Relaxed structures: amorphous SiO2/HfO2 with an oxide layer of 75% Cs and 25% B

Each slab has the added oxide between SiO2 below and HfO2 above. Learned potentials melted, quenched and relaxed it. DFT then relaxed only its middle, for up to 12 steps.

A slab (B2Cs6Hf24O102Si24), relaxed in r2SCAN:
158
Lattice="10.5 0 0 0 10.5 0 0 0 30" pbc="T T F"
O 6.786 10.088 5.242
O 9.535 0.22 5.447
O 4.285 0.281 5.435
O 1.712 0.873 5.37
O 4.627 8.132 5.501
O 4.343 5.45 5.749
O 7.779 2.079 5.801
O 3.583 2.873 5.794
O 2.183 6.984 5.817
Si 5.308 9.598 5.853
Si 8.001 0.454 5.98
Si 3.167 1.306 6.003
O 9.868 6.897 6.126
Si 0.483 0.132 6.182
Si 3.774 6.914 6.213
O 8.024 4.979 6.393
O 0.832 9.074 6.455
Si 4.42 4.039 6.577
Si 0.841 7.464 6.604
Si 7.532 3.424 6.725
O 5.934 3.531 6.783
Si 8.569 6.41 7.016
O 7.524 7.674 7.257
O 5.565 9.463 7.449
O 7.997 10.326 7.509
O 0.487 0.898 7.629
O 3.092 1.121 7.608
O 3.866 6.94 7.857
Si 7.041 9.083 8.011
O 8.294 2.97 8.076
O 3.903 4.361 8.091
O 1.005 6.893 8.128
O 9.058 6.115 8.526
Si 1.804 0.98 8.573
Si 3.947 5.738 8.964
Si 10.269 6.911 9.28
O 2.176 10.068 9.38
O 1.702 2.188 9.616
Si 8.376 2.799 9.631
O 6.924 9.001 9.612
O 5.288 5.88 9.927
O 9.861 8.401 9.911
O 7.591 1.426 10.006
O 2.74 5.642 10.033
O 9.831 2.858 10.299
O 7.582 4.019 10.334
O 4.37 9.158 10.382
O 0.031 0.405 10.464
O 10.468 5.89 10.489
Si 0.557 1.915 10.766
Si 2.811 9.465 10.773
Si 5.886 9.096 10.869
Cs 4.31 2.718 11.085
Si 9.885 9.575 11.105
O 2.279 7.937 11.168
Si 7.461 0.923 11.54
Si 5.529 6.203 11.532
Si 2.58 6.367 11.496
O 6.105 0.022 11.684
O 6.138 7.707 11.707
O 8.543 10.244 11.801
Si 7.707 4.024 11.945
O 2.661 0.023 11.957
Si 10.324 5.688 12.084
O 1.159 2.18 12.194
O 4.045 6.156 12.22
O 6.479 5.075 12.297
O 7.491 2.391 12.384
O 9.181 4.534 12.439
O 1.451 5.587 12.396
O 0.185 9.086 12.394
O 9.757 6.986 12.819
Si 2.154 1.162 13.206
B 0.16 7.993 13.233
O 3.47 1.972 13.575
O 1.227 0.585 14.315
O 0.893 7.863 14.308
Cs 9.113 10.37 15.317
Cs 4.353 4.452 15.637
Cs 9.049 3.901 15.812
Cs 4.753 10.318 15.796
O 9.181 7.058 15.981
Hf 0.655 7.323 16.274
O 1.67 5.683 16.468
B 7.921 7.128 16.553
O 7.006 1.733 16.726
O 7.34 8.377 16.765
O 7.216 5.965 16.864
O 1.49 9.023 16.863
Cs 1.578 1.711 16.989
O 0.2 3.989 18.198
O 3.149 3.856 18.344
O 0.71 7.127 18.427
O 8.74 0.109 18.46
Hf 1.698 5.251 18.531
O 3.292 7.082 18.507
O 3.273 10.43 18.462
Hf 7.224 1.684 18.593
O 8.037 3.648 18.69
O 8.671 7.121 18.66
Hf 2.153 8.759 18.724
Hf 7.507 8.885 18.753
Hf 7.279 5.568 18.906
O 6.14 10.299 19.108
O 5.427 2.149 19.42
O 6.201 7.46 19.37
O 5.525 5.072 19.712
O 0.382 1.89 19.903
Hf 4.382 0.316 20.018
Hf 4.136 3.575 20.019
Hf 9.772 3.607 19.966
O 0.606 9.097 20.021
Hf 4.445 6.91 20.105
Hf 9.986 7.142 20.139
Hf 9.858 0.271 20.177
O 0.476 5.351 20.282
O 3.519 8.838 20.511
O 8.396 1.812 20.555
O 3.2 1.853 20.629
O 3.115 5.371 20.571
O 8.454 5.454 20.572
O 8.528 8.886 20.569
O 4.397 0.125 22.221
O 9.646 0.123 22.219
O 4.397 3.628 22.222
O 9.648 3.624 22.218
O 4.398 7.127 22.221
O 9.647 7.123 22.219
O 1.869 0.126 22.417
O 7.118 0.124 22.415
O 1.869 3.624 22.418
O 7.12 3.624 22.416
O 1.869 7.126 22.416
O 7.118 7.124 22.414
Hf 2.981 1.875 22.705
Hf 8.232 1.874 22.701
Hf 2.982 5.377 22.705
Hf 8.233 5.374 22.701
Hf 2.983 8.876 22.704
Hf 8.232 8.875 22.702
Hf 0.396 0.123 23.806
Hf 5.646 0.123 23.806
Hf 0.395 3.624 23.805
Hf 5.646 3.624 23.806
Hf 0.394 7.123 23.805
Hf 5.645 7.123 23.805
O 1.54 1.873 24.229
O 4.348 1.877 24.179
O 6.79 1.874 24.227
O 9.597 1.877 24.177
O 1.539 5.374 24.227
O 4.348 5.381 24.181
O 6.79 5.373 24.227
O 9.598 5.376 24.177
O 1.54 8.874 24.229
O 4.349 8.877 24.18
O 6.791 8.873 24.225
O 9.598 8.875 24.177

A slab (B2Cs6Hf24O102Si24), relaxed in r2SCAN:
158
Lattice="10.5 0 0 0 10.5 0 0 0 30" pbc="T T F"
O 10.209 9.089 5.303
O 7.659 10.104 5.293
O 9.969 1.146 5.39
O 5.818 1.536 5.407
O 5.078 9.391 5.368
O 4.571 6.675 5.484
O 2.568 8.235 5.503
O 1.618 2.688 5.653
Si 9.177 10.267 5.823
Si 6.171 0 5.869
O 4.926 4.071 5.854
O 2.42 5.132 5.894
O 7.561 3.459 6.042
Si 4.148 8.184 5.957
Si 1.2 8.951 6.017
O 1.77 10.483 6.029
Si 0.911 1.338 6.159
Si 6.017 2.934 6.247
Si 4.015 5.354 6.272
Si 1.333 4.062 6.488
O 10.188 4.301 6.494
Si 8.727 3.839 7.132
O 0.701 8.116 7.321
O 6.209 0.022 7.499
O 9.097 10.41 7.463
O 4.386 8.223 7.58
O 0.667 1.459 7.759
O 5.759 2.565 7.818
O 4.184 5.686 7.881
O 1.819 3.884 8.009
O 8.077 5.046 7.993
O 8.884 2.545 8.105
Si 9.695 1.157 8.349
Si 5.887 1.155 8.608
Si 4.749 7.035 8.64
O 6.361 6.863 8.85
Si 0.97 7.788 8.856
O 1.289 6.2 9.062
Si 7.325 5.639 9.294
O 4.518 0.803 9.401
Si 1.69 4.677 9.38
O 2.172 8.691 9.411
O 7.025 1.268 9.761
O 9.851 0.764 9.889
O 10.217 8.13 9.869
O 6.325 4.648 10.141
O 4.093 7.354 10.077
O 3.054 4.485 10.244
O 0.539 3.911 10.252
O 8.545 5.937 10.327
Si 2.981 8.336 10.849
Si 4.171 0.688 10.977
O 3.31 9.893 11.297
Si 6.935 1.356 11.379
Si 9.803 0.695 11.483
O 3.465 2.077 11.45
Si 0.049 8.226 11.457
Si 3.322 3.687 11.619
Si 6.279 4.346 11.735
O 1.613 7.801 11.699
O 5.571 0.609 11.835
Si 0.431 3.592 11.834
O 6.875 2.864 11.929
Si 8.781 5.819 11.919
O 8.264 0.691 11.989
O 10.406 9.775 12.011
O 0.044 2.022 12.098
O 6.532 8.086 12.12
B 5.294 7.977 12.197
O 4.712 4.298 12.26
O 9.566 7.211 12.316
O 4.006 7.872 12.264
O 9.801 4.611 12.396
O 1.928 3.849 12.502
O 7.301 5.371 12.531
Cs 7.848 9.45 14.401
Cs 2.171 8.549 14.696
O 7.644 2.008 14.869
Cs 4.516 1.724 14.994
O 5.314 9.368 15.361
B 7.879 2.873 15.745
Cs 0.596 2.574 15.903
Cs 4.817 5.327 16.013
O 8.142 3.757 16.639
O 3.068 0.006 16.85
O 3.007 3.339 16.954
O 3.56 7.609 17.124
Hf 4.62 9.245 17.121
Cs 8.313 6.983 17.302
O 6.324 9.191 18.369
O 9.169 9.345 18.391
O 1.135 1.893 18.54
O 6.566 5.091 18.505
O 8.962 1.777 18.572
O 6.423 1.855 18.571
O 1.312 5.438 18.606
O 3.831 5.381 18.624
O 1.301 8.765 18.592
Hf 2.291 0.156 18.724
Hf 7.684 3.47 18.813
Hf 2.7 3.617 18.82
Hf 2.656 7.085 18.922
Hf 7.87 0.146 19.037
O 3.82 9.392 19.248
O 3.59 1.598 19.265
O 9.337 3.894 19.869
O 9.452 7.042 19.901
Hf 10.347 8.849 20.041
Hf 10.414 1.925 20.126
Hf 5.314 5.409 20.078
Hf 5.241 1.984 20.229
Hf 0.095 5.474 20.215
Hf 5.457 8.69 20.227
O 4.136 7.122 20.307
O 4.189 3.706 20.358
O 6.381 0.107 20.627
O 9.176 0.142 20.569
O 1.246 0.155 20.557
O 6.691 3.531 20.619
O 1.292 3.562 20.62
O 6.612 7.096 20.637
O 1.41 7.134 20.664
O 0.165 1.864 22.285
O 5.416 1.867 22.289
O 0.171 5.367 22.287
O 5.419 5.365 22.288
O 0.168 8.869 22.288
O 5.419 8.868 22.289
O 2.694 1.866 22.487
O 7.944 1.865 22.484
O 2.698 5.364 22.485
O 7.947 5.366 22.482
O 2.697 8.866 22.485
O 7.945 8.866 22.491
Hf 1.583 0.115 22.77
Hf 6.833 0.115 22.774
Hf 1.583 3.616 22.771
Hf 6.833 3.615 22.771
Hf 1.585 7.115 22.771
Hf 6.834 7.115 22.773
Hf 4.169 1.865 23.876
Hf 9.42 1.864 23.872
Hf 4.171 5.364 23.875
Hf 9.42 5.364 23.872
Hf 4.171 8.866 23.874
Hf 9.423 8.864 23.876
O 0.218 0.116 24.244
O 5.467 0.117 24.247
O 0.216 3.615 24.242
O 5.466 3.614 24.245
O 0.218 7.117 24.243
O 5.467 7.114 24.245
O 3.025 0.116 24.298
O 8.277 0.117 24.3
O 3.024 3.616 24.3
O 8.275 3.615 24.295
O 3.027 7.116 24.297
O 8.276 7.113 24.299

A slab (B2Cs6Hf24O102Si24), relaxed in r2SCAN:
158
Lattice="10.5 0 0 0 10.5 0 0 0 31" pbc="T T F"
O 7.376 3.233 5.463
O 6.539 0.26 5.871
Si 7.037 1.801 6.248
O 9.09 5.178 6.363
O 6.461 5.6 6.417
Si 7.638 4.477 6.504
O 8.537 1.467 6.776
O 10.352 9.984 6.832
O 4.227 7.091 6.876
O 6.605 8.215 6.935
O 5.668 2.308 6.988
O 0.634 2.072 7.056
O 10.481 7.232 7.091
Si 6.073 9.755 7.087
Si 5.798 6.813 7.246
O 4.453 9.65 7.224
Si 9.944 0.983 7.362
O 2.06 8.692 7.358
O 3.15 3.108 7.453
O 0.946 4.693 7.465
Si 10.15 5.696 7.488
Si 0.469 8.68 7.608
Si 3.575 8.362 7.694
Si 1.544 3.213 7.794
O 7.687 3.846 8.002
Si 4.573 2.698 8.114
O 6.627 10.364 8.503
O 5.784 6.479 8.853
O 9.738 0.863 8.963
O 5.279 3.87 9.028
O 9.519 5.755 8.981
O 4.537 1.378 9.069
O 0.088 8.867 9.19
O 3.736 7.984 9.283
O 1.504 2.949 9.381
Si 6.876 3.673 9.386
Si 5.978 0.838 9.635
O 6.961 2.126 9.899
Si 4.712 6.896 10.007
Si 10.362 10.284 9.987
O 1.306 0.417 10.417
O 7.558 4.683 10.452
Si 8.937 5.608 10.504
Si 1.731 1.965 10.638
O 3.893 5.677 10.754
O 5.779 0.059 11.021
O 5.539 7.639 11.157
O 9.354 10.201 11.223
O 3.22 1.984 11.272
O 8.625 6.985 11.295
O 9.998 4.789 11.397
O 0.795 2.684 11.711
Si 3.539 5.292 12.316
Si 0.57 4.152 12.397
O 1.912 5.119 12.47
Si 5.882 0.107 12.635
Si 3.61 2.247 12.826
Si 5.5 7.603 12.77
Si 9.007 10.326 12.806
O 4.106 3.84 12.869
O 7.458 0.406 13.019
Si 8.546 7.223 12.962
O 4.926 1.329 13.187
O 4.269 6.531 13.161
O 5.336 9.176 13.219
O 6.913 7.065 13.314
O 8.978 8.789 13.317
O 10.115 0.824 13.482
O 2.308 1.891 13.743
O 0.155 3.508 13.844
O 9.361 6.157 13.755
Cs 7.548 3.915 14.059
Si 0.678 1.944 14.169
Cs 1.12 7.286 15.349
O 0.568 1.76 15.721
B 0.324 0.987 16.904
O 0.873 10.245 16.944
Cs 4.787 5.037 17.132
O 1.752 5.223 17.177
Cs 7.781 9.486 17.404
Cs 9.442 4.652 17.59
O 10.094 1.621 17.835
O 6.479 7.064 17.885
O 2.494 7.272 18.187
B 1.957 5.949 18.269
O 10.102 7.816 18.43
Hf 1.264 8.982 18.567
Cs 2.872 2.119 18.79
O 5.414 3.482 19.609
O 1.766 5.532 19.588
O 2.908 9.486 19.65
O 8.058 0.602 19.823
O 5.064 0.743 19.789
O 4.625 5.927 19.841
Hf 6.431 6.975 19.774
O 0.503 10.45 19.756
Hf 9.855 1.665 19.941
O 8.237 5.842 19.873
O 8.328 3.104 20.113
O 7.891 8.377 20.311
Hf 6.5 1.985 20.367
O 0.474 3.181 20.445
Hf 9.677 7.307 20.379
Hf 3.234 7.383 20.386
O 1.164 7.887 20.428
O 5.13 8.354 20.527
Hf 4.764 4.487 21.34
Hf 4.449 10.102 21.318
O 3.083 3.458 21.383
Hf 1.483 4.573 21.407
Hf 8.07 4.602 21.473
Hf 8.271 9.955 21.509
Hf 1.347 9.68 21.557
O 9.965 5.71 21.8
O 6.485 5.89 21.811
O 9.878 8.732 21.833
O 6.434 0.471 21.932
O 2.794 0.673 21.897
O 9.81 0.848 21.873
O 6.431 3.297 21.927
O 3.01 5.979 21.918
O 3.016 8.618 22.005
O 1.187 4.773 23.572
O 4.681 4.773 23.571
O 8.184 4.778 23.566
O 1.182 10.024 23.569
O 4.69 10.025 23.567
O 8.181 10.026 23.57
O 1.183 2.049 23.769
O 4.687 2.049 23.763
O 8.185 2.054 23.754
O 1.187 7.298 23.765
O 4.684 7.301 23.761
O 8.184 7.301 23.762
Hf 2.934 0.936 24.052
Hf 6.436 0.933 24.052
Hf 9.932 0.936 24.053
Hf 2.935 6.184 24.057
Hf 6.433 6.185 24.052
Hf 9.934 6.187 24.052
Hf 8.184 3.52 25.148
Hf 1.184 3.522 25.157
Hf 4.686 3.518 25.154
Hf 1.185 8.77 25.152
Hf 4.686 8.77 25.152
Hf 8.183 8.771 25.153
O 2.934 4.812 25.531
O 6.433 4.811 25.522
O 9.933 4.814 25.524
O 2.934 10.063 25.521
O 6.434 10.062 25.528
O 9.929 10.063 25.525
O 2.936 2.371 25.58
O 6.439 2.369 25.577
O 9.929 2.372 25.579
O 2.936 7.622 25.58
O 6.433 7.62 25.579
O 9.934 7.622 25.578

A slab (B2Cs6Hf24O102Si24), relaxed in r2SCAN:
158
Lattice="10.5 0 0 0 10.5 0 0 0 30" pbc="T T F"
O 6.931 1.698 5.149
O 6.355 4.455 5.379
O 7.755 9.486 5.373
O 8.863 3.273 5.498
O 6.727 7.056 5.649
O 9.401 7.14 5.736
Si 7.271 3.165 5.793
Si 6.895 0.259 5.951
O 0.881 2.665 5.986
Si 8.002 7.991 6.035
O 5.298 10.439 5.953
O 4.234 6.1 6.064
Si 5.842 5.8 6.194
O 1.516 6.285 6.202
O 3.029 1.208 6.571
Si 10.006 3.238 6.636
O 3.01 3.944 6.594
Si 10.464 6.344 6.742
Si 2.876 5.554 6.787
Si 2.219 2.569 6.905
O 10.113 4.796 7.081
Si 4.367 0.51 7.157
O 7.133 3.147 7.406
O 7.339 0.576 7.51
O 8.03 8.326 7.62
O 6.109 5.636 7.781
O 9.803 2.257 7.954
O 5.075 1.674 8.059
O 4.183 9.731 8.119
O 10.271 7.116 8.166
Si 6.678 1.872 8.277
O 2.779 5.827 8.387
O 1.797 2.549 8.485
Si 8.895 7.682 8.825
Si 0.358 2.241 9.199
Si 6.427 6.382 9.155
O 5.68 7.806 9.171
Si 4.452 8.824 9.443
O 8.011 6.524 9.459
O 6.93 2.169 9.842
O 9.353 8.881 9.781
Si 2.653 6.336 9.942
O 3.205 7.881 9.892
O 0.45 0.884 10.101
O 10.345 3.406 10.209
O 6.026 5.369 10.298
O 1.153 6.349 10.608
O 4.902 9.846 10.635
O 3.518 5.303 10.9
Si 8.882 8.835 11.319
O 7.301 9.051 11.318
Si 6.749 2.503 11.432
Si 5.035 5.163 11.523
Si 0.31 0.518 11.7
Si 9.839 3.371 11.752
O 9.327 7.343 11.804
Si 6.034 9.914 11.807
O 8.223 3.067 11.913
O 5.55 3.582 11.899
Si 0.195 6.426 11.937
O 9.471 10.158 12.043
O 6.351 1.027 12.091
O 1.489 10.005 12.181
O 10.241 4.867 12.334
O 0.131 2.035 12.398
O 5.195 6.35 12.607
O 3.275 8.179 12.896
O 0.937 7.289 13.09
O 5.567 9.132 13.133
Si 1.801 8.723 13.311
Si 4.72 7.714 13.517
Cs 3.489 1.33 13.627
O 1.561 9.337 14.727
O 4.862 7.388 15.026
O 3.55 2.055 16.302
Cs 10.212 7.66 16.252
Cs 6.993 1.004 16.843
Cs 0.631 1.175 16.902
Cs 2.986 6.269 16.856
Cs 6.835 6.31 16.871
B 4.15 2.894 17.012
O 4.891 3.778 17.557
O 8.948 3.957 17.63
O 0.944 4.072 17.649
O 8.444 9.188 17.595
B 10.174 4.379 18.032
O 10.136 5.116 19.263
O 3.236 5.019 19.447
O 6.678 5.01 19.449
O 6.513 10.284 19.398
O 10.414 10.318 19.403
O 3.179 2.521 19.453
O 6.709 2.505 19.473
O 3.189 7.77 19.491
O 6.614 7.771 19.49
O 10.301 7.806 19.461
Hf 8.446 9.081 19.498
O 3.188 10.252 19.466
O 10.218 2.591 19.609
Hf 1.536 3.805 19.774
Hf 4.96 3.845 19.809
Hf 8.364 3.778 19.778
Hf 4.925 9.101 19.94
Hf 1.475 9.111 19.976
O 8.454 0.053 21.011
Hf 6.702 1.135 20.983
Hf 3.199 1.183 21.01
Hf 10.204 1.153 21
Hf 3.197 6.392 21
Hf 6.731 6.424 20.997
Hf 10.157 6.464 20.982
O 8.485 5.247 21.192
O 1.396 5.29 21.155
O 4.954 5.292 21.253
O 1.478 0.021 21.383
O 4.926 0.02 21.356
O 1.512 2.552 21.45
O 4.934 2.557 21.42
O 8.461 7.769 21.399
O 8.405 2.531 21.459
O 1.449 7.788 21.496
O 4.93 7.796 21.485
O 3.199 1.395 23.135
O 6.702 1.396 23.134
O 10.197 1.39 23.132
O 3.194 6.644 23.133
O 6.7 6.646 23.13
O 10.203 6.639 23.131
O 3.2 3.92 23.323
O 6.699 3.922 23.321
O 10.199 3.915 23.327
O 3.2 9.17 23.324
O 6.699 9.172 23.322
O 10.201 9.167 23.324
Hf 1.45 2.802 23.616
Hf 4.949 2.805 23.616
Hf 8.448 2.802 23.617
Hf 1.449 8.05 23.617
Hf 4.948 8.056 23.613
Hf 8.448 8.054 23.611
Hf 3.2 0.137 24.716
Hf 6.7 0.138 24.715
Hf 10.199 0.136 24.715
Hf 3.199 5.388 24.715
Hf 6.699 5.389 24.712
Hf 10.199 5.387 24.715
O 1.447 1.427 25.087
O 4.95 1.43 25.087
O 8.45 1.429 25.091
O 1.451 4.237 25.142
O 4.95 4.239 25.141
O 8.446 4.24 25.142
O 1.447 6.678 25.092
O 4.948 6.68 25.083
O 8.449 6.681 25.083
O 1.45 9.486 25.143
O 4.95 9.488 25.143
O 8.448 9.488 25.138

A slab (B2Cs6Hf24O102Si24), relaxed in r2SCAN:
158
Lattice="10.5 0 0 0 10.5 0 0 0 30" pbc="T T F"
O 0.493 5.216 5.089
O 2.573 7.153 5.277
O 10.473 7.84 5.532
O 10.097 2.412 5.693
Si 1.056 6.641 5.715
O 5.292 7.533 5.797
O 3.752 9.564 5.829
O 7.954 8.522 5.942
Si 0.107 3.94 6.081
Si 3.743 7.962 6.129
O 7.368 5.939 6.157
O 5.491 1.182 6.296
Si 6.806 7.455 6.412
O 10.063 10.273 6.419
Si 9.496 8.738 6.484
O 2.925 1.389 6.568
Si 4.159 0.345 6.721
O 8.011 1.134 6.829
Si 9.605 1.288 6.801
O 1.523 3.655 6.785
O 6.892 3.44 6.949
O 9.396 4.462 7.019
Si 6.64 1.864 7.227
Si 7.82 4.749 7.182
O 1.114 6.364 7.307
Si 2.595 2.684 7.459
O 3.295 7.754 7.694
O 3.906 3.559 7.778
O 6.683 7.696 8.024
O 9.544 8.254 8.046
O 5.128 5.672 8.246
O 10.08 1.79 8.295
O 4.412 10.347 8.258
Si 2.109 6.927 8.439
O 7.615 5.301 8.701
O 6.284 1.548 8.792
O 2.072 2.208 8.895
Si 4.027 4.717 8.899
Si 6.416 6.373 8.909
O 2.71 5.621 9.148
Si 5.282 0.461 9.491
Si 0.575 2.237 9.522
O 1.214 7.809 9.461
Si 10.083 8.019 9.565
O 0.387 3.624 10.346
O 4.46 4.126 10.327
O 9.405 6.748 10.314
O 6.089 6.715 10.413
O 6.032 9.801 10.354
O 4.338 1.26 10.496
O 9.677 9.275 10.492
O 0.461 1.057 10.593
Si 0.804 4.045 11.941
Si 3.998 4.235 11.896
O 2.389 4.475 11.935
Si 9.219 6.42 11.922
Si 6.143 6.536 12.024
Si 6.215 9.594 11.992
Si 4.057 1.239 12.111
Si 9.347 9.379 12.097
O 2.483 0.871 12.162
Si 0.888 1.096 12.167
O 10.177 5.175 12.262
O 7.672 6.013 12.309
O 7.803 9.909 12.279
O 4.994 5.439 12.494
O 5.872 8.081 12.503
O 4.381 2.789 12.581
O 5.232 0.218 12.666
O 0.518 2.605 12.704
O 9.549 7.859 12.666
O 10.371 10.456 12.781
Cs 7.617 2.486 13.434
Cs 2.548 7.664 13.626
O 3.257 0.265 14.467
O 1.331 5.433 14.451
B 2.564 0.436 15.524
B 1.847 5.53 15.759
Cs 5.523 9.256 15.76
Cs 10.209 3.068 16.028
Cs 9.964 8.457 15.997
Cs 4.949 4.758 16.077
O 2.171 6.813 16.247
O 7.76 0.4 16.38
O 2.118 4.347 16.413
O 7.287 7.23 16.395
O 1.78 0.595 16.525
O 3.57 9.229 18.175
Hf 7.421 0.654 18.307
O 3.436 2.153 18.279
O 6.163 2.336 18.308
O 8.705 2.407 18.316
O 8.674 5.471 18.331
O 3.5 5.675 18.326
O 0.997 9.145 18.323
O 0.924 2.226 18.384
O 6.131 5.477 18.399
O 0.94 5.696 18.415
Hf 7.327 7.174 18.35
O 6.46 9.195 18.382
Hf 2.288 7.381 18.525
Hf 2.291 0.434 18.685
Hf 2.241 3.936 18.656
Hf 7.511 3.921 18.956
O 9.045 7.709 19.353
O 9.057 0.231 19.482
Hf 10.097 5.7 19.845
Hf 4.948 9.196 19.813
Hf 4.804 2.165 19.87
Hf 10.085 2.184 19.86
Hf 4.768 5.701 19.923
Hf 10.255 9.167 19.924
O 3.67 7.495 20.027
O 3.7 0.397 20.121
O 3.647 3.917 20.106
O 6.223 0.502 20.226
O 6.202 7.37 20.229
O 0.983 0.457 20.313
O 8.951 3.922 20.338
O 0.935 3.953 20.272
O 0.974 7.405 20.304
O 6.14 3.903 20.418
O 5.046 2.183 22.01
O 10.297 2.18 22.006
O 5.046 5.687 22.012
O 10.298 5.682 22.002
O 5.046 9.183 22.013
O 10.295 9.181 22.003
O 2.326 2.18 22.209
O 7.576 2.179 22.196
O 2.328 5.678 22.206
O 7.577 5.68 22.197
O 2.327 9.181 22.208
O 7.573 9.178 22.204
Hf 1.213 0.429 22.491
Hf 6.461 0.43 22.49
Hf 1.214 3.929 22.491
Hf 6.461 3.929 22.487
Hf 1.214 7.43 22.488
Hf 6.459 7.427 22.495
Hf 3.8 2.18 23.598
Hf 9.047 2.177 23.588
Hf 3.799 5.679 23.599
Hf 9.049 5.677 23.587
Hf 3.799 9.18 23.599
Hf 9.05 9.176 23.589
O 2.655 0.43 24.022
O 5.098 0.432 23.968
O 7.905 0.43 24.012
O 10.346 0.426 23.962
O 2.654 3.93 24.023
O 5.096 3.933 23.964
O 7.903 3.927 24.011
O 10.345 3.932 23.962
O 2.653 7.43 24.019
O 5.096 7.43 23.974
O 7.904 7.425 24.017
O 10.345 7.427 23.959

A slab (B2Cs6Hf24O102Si24), relaxed in r2SCAN:
158
Lattice="10.5 0 0 0 10.5 0 0 0 30" pbc="T T F"
O 1.396 0.926 5.246
O 4.021 1.155 5.288
O 2.792 8.955 5.293
O 6.609 2.054 5.442
O 0.823 3.657 5.552
Si 2.76 0.124 5.707
O 9.337 1.757 5.694
O 4.261 6.503 5.743
O 4.731 3.863 5.816
Si 0.438 2.083 5.936
Si 5.057 2.26 5.974
O 1.676 6.366 6.141
Si 2.963 7.455 6.124
Si 7.914 2.068 6.447
O 9.622 5.495 6.353
Si 0.707 5.04 6.49
Si 5.08 5.308 6.542
O 6.716 5.609 6.554
Si 8.201 5.135 7.123
O 8.079 3.522 7.151
O 2.84 0.066 7.326
O 0.707 1.94 7.518
O 7.493 1.018 7.637
O 5.08 1.998 7.587
O 3.342 8.028 7.601
O 5.368 9.921 7.9
O 1.086 4.467 8.002
O 4.499 5.243 8.071
Si 3.788 9.513 8.094
Si 6.01 0.874 8.316
O 8.447 5.785 8.58
Si 0.792 3.009 8.721
Si 4.294 5.06 9.679
O 3.43 9.62 9.657
O 10.039 3.215 9.796
O 5.998 1.254 9.872
O 1.78 2.547 9.945
O 4.445 3.486 10.009
O 2.781 5.554 10.063
Si 8.861 5.991 10.112
O 10.471 6.147 10.245
O 5.438 5.838 10.592
O 7.848 7.204 10.647
Si 5.056 2.224 10.793
Si 1.425 5.803 10.951
Si 0.61 2.973 11.055
O 8.032 4.923 11.108
Si 3.638 10.098 11.175
O 3.851 1.224 11.292
Si 6.853 6.083 11.37
O 1.086 4.384 11.743
O 5.052 9.479 11.691
O 1.798 7.018 11.919
O 5.94 2.833 11.989
O 10.313 8.743 11.979
O 2.383 9.603 12.051
O 7.711 9.607 12.083
O 0.208 1.889 12.151
Si 1.32 8.45 12.62
Si 6.236 9.819 12.73
Si 9.069 9.191 12.899
O 6.631 6.395 12.957
O 8.32 2.241 13.128
O 6.128 0.754 13.43
Si 6.692 2.314 13.368
Si 9.772 1.587 13.493
O 9.52 0.001 13.736
O 8.566 7.984 13.917
O 6.042 8.747 13.938
Cs 3.19 2.173 14.044
Si 7.025 7.481 14.146
O 1.302 8.298 14.166
Cs 9.26 4.867 14.4
O 6.284 3.123 14.634
O 0.006 2.2 14.747
Cs 3.621 6.913 14.777
O 6.697 6.96 15.613
O 1.928 4.097 16.184
O 2.115 0.991 16.348
Cs 7.692 0.852 16.636
Hf 0.882 2.612 16.653
O 8.057 5.57 16.904
B 7.141 6.537 16.93
Cs 0.701 7.037 16.857
Cs 4.914 4.147 16.969
O 9.544 3.268 17.127
O 3.228 8.721 17.258
Hf 2.119 10.28 17.857
O 6.51 7.086 18.017
O 0.235 9.839 18.346
Hf 9.014 4.536 18.527
O 6.135 9.818 18.497
O 1.102 1.868 18.647
O 4.503 1.792 18.756
Hf 4.626 8.438 18.758
O 9.288 6.506 18.974
O 3.932 6.404 19.108
O 7.147 4.729 19.311
O 0.413 4.571 19.448
O 6.857 1.889 19.537
B 5.541 2.242 19.484
O 3.375 10.02 19.457
Hf 7.27 6.831 20.095
O 8.445 8.585 20.215
O 9.061 3.122 20.267
O 0.854 8.083 20.294
Hf 10.288 9.682 20.263
Hf 6.923 10.083 20.293
Hf 0.62 2.691 20.366
O 2.59 3.212 20.501
O 5.183 3.181 20.485
Hf 3.737 5.062 20.514
O 5.851 8.274 20.451
Hf 3.513 1.301 20.557
Hf 0.105 6.325 20.572
Hf 7.238 3.578 20.936
O 8.819 0.413 21.048
O 1.53 0.698 21.007
O 5.289 0.48 21.165
O 5.616 5.594 21.153
O 1.969 5.734 21.168
O 8.681 5.668 21.204
O 0.102 1.895 22.74
O 3.611 1.895 22.742
O 7.101 1.895 22.742
O 0.106 7.146 22.739
O 3.61 7.144 22.741
O 7.104 7.145 22.741
O 0.106 4.615 22.929
O 3.608 4.614 22.931
O 7.11 4.615 22.933
O 0.102 9.866 22.943
O 3.605 9.865 22.94
O 7.1 9.864 22.941
Hf 1.853 0.477 23.224
Hf 5.353 0.482 23.229
Hf 8.85 0.478 23.226
Hf 1.857 5.729 23.218
Hf 5.358 5.732 23.218
Hf 8.857 5.73 23.219
Hf 0.104 3.142 24.323
Hf 3.606 3.143 24.324
Hf 7.106 3.144 24.326
Hf 0.102 8.389 24.329
Hf 3.604 8.39 24.329
Hf 7.1 8.389 24.33
O 1.854 1.843 24.696
O 5.354 1.847 24.705
O 8.851 1.844 24.699
O 1.855 4.285 24.742
O 5.356 4.289 24.744
O 8.858 4.287 24.748
O 1.853 7.09 24.695
O 5.355 7.092 24.699
O 8.854 7.092 24.697
O 1.853 9.533 24.752
O 5.351 9.536 24.758
O 8.85 9.533 24.753
